Relaxed structures from a DFT study of interstitial Mg in YAl3N4 (Cm)

They can include metastable forms and reference structures, such as a clean host or a free molecule. Learned potentials proposed many of the starting structures, and made any amorphous part.

A periodic cell (Al27MgN36Y9, charge +1, atomic moments summing to 0.6 μB), relaxed in DD-RSH-CAM:
73
Lattice="0 -9.8123 0 9.1326 0 5.0285 -8.6343 -4.9061 5.0669" pbc="T T T"
N -0.207 -8.184 1.222
N 0.093 -4.979 1.31
N 0.079 -1.597 1.326
Al 1.465 -8.186 2
Al 1.816 -5.005 2.032
Al 1.807 -1.564 2.038
Al -1.348 -11.413 2.495
Al -1.46 -8.184 2.538
Al -1.33 -4.976 2.469
N -1.054 -3.301 3.314
N -1.269 -9.797 3.502
N 4.863 -8.197 3.543
N -1.278 -6.564 3.509
N 4.866 -4.861 3.549
N 4.867 -1.719 3.54
N 1.2 -8.184 3.88
N 1.33 -4.969 3.908
N 1.327 -1.598 3.913
N -4.7 -9.829 3.963
N -4.695 -6.55 3.969
N 7.122 -6.531 3.989
N 7.124 -0.04 3.984
N -4.65 -13.109 4.066
Al 0.498 -3.286 4.336
Al -5.619 -11.45 4.406
Al 0.356 -9.815 4.448
Al 0.356 -6.559 4.449
Al -5.629 -4.94 4.41
Al -5.542 -8.192 4.457
Al 6.406 -4.785 4.667
Al 6.406 -1.789 4.662
Al 6.43 -8.193 4.778
Y -2.534 -3.282 4.781
Y 3.158 -8.19 4.927
Y 3.241 -4.928 5.005
Y 3.244 -1.648 5.002
Y -2.789 -9.928 5.081
Y -8.519 -8.19 5.127
Y -2.789 -6.486 5.107
N -6.164 -14.612 6.315
N -6.154 -11.582 6.313
N 3.342 -9.795 6.299
N 3.341 -6.59 6.305
N 3.39 -3.288 6.347
N -2.513 -11.61 6.423
N -2.56 -8.205 6.385
N -2.51 -4.792 6.413
N 0.188 -3.288 6.407
Mg -4.653 -13.098 6.534
N 0.11 -9.82 6.48
N -5.837 -8.19 6.535
N 0.105 -6.568 6.478
N 5.951 -8.189 6.622
N 6.011 -4.906 6.579
N 6.006 -1.662 6.569
Al -0.727 -11.496 6.983
Al -0.725 -4.892 6.989
Al -0.865 -8.199 7.142
Al 4.992 -9.827 7.154
Al 4.991 -6.557 7.159
Al 5.031 -3.282 7.162
Al 1.878 -9.808 7.432
Al 1.872 -6.583 7.433
Al 1.894 -3.291 7.406
Al -3.992 -8.199 7.536
Al -3.15 -11.404 8.064
Al -3.149 -4.986 8.059
N 1.957 -11.469 8.349
N 1.985 -8.194 8.446
N 1.945 -4.925 8.354
N -1.293 -8.195 9.083
Y 0.523 -11.441 10.014
Y 0.518 -4.941 10.033
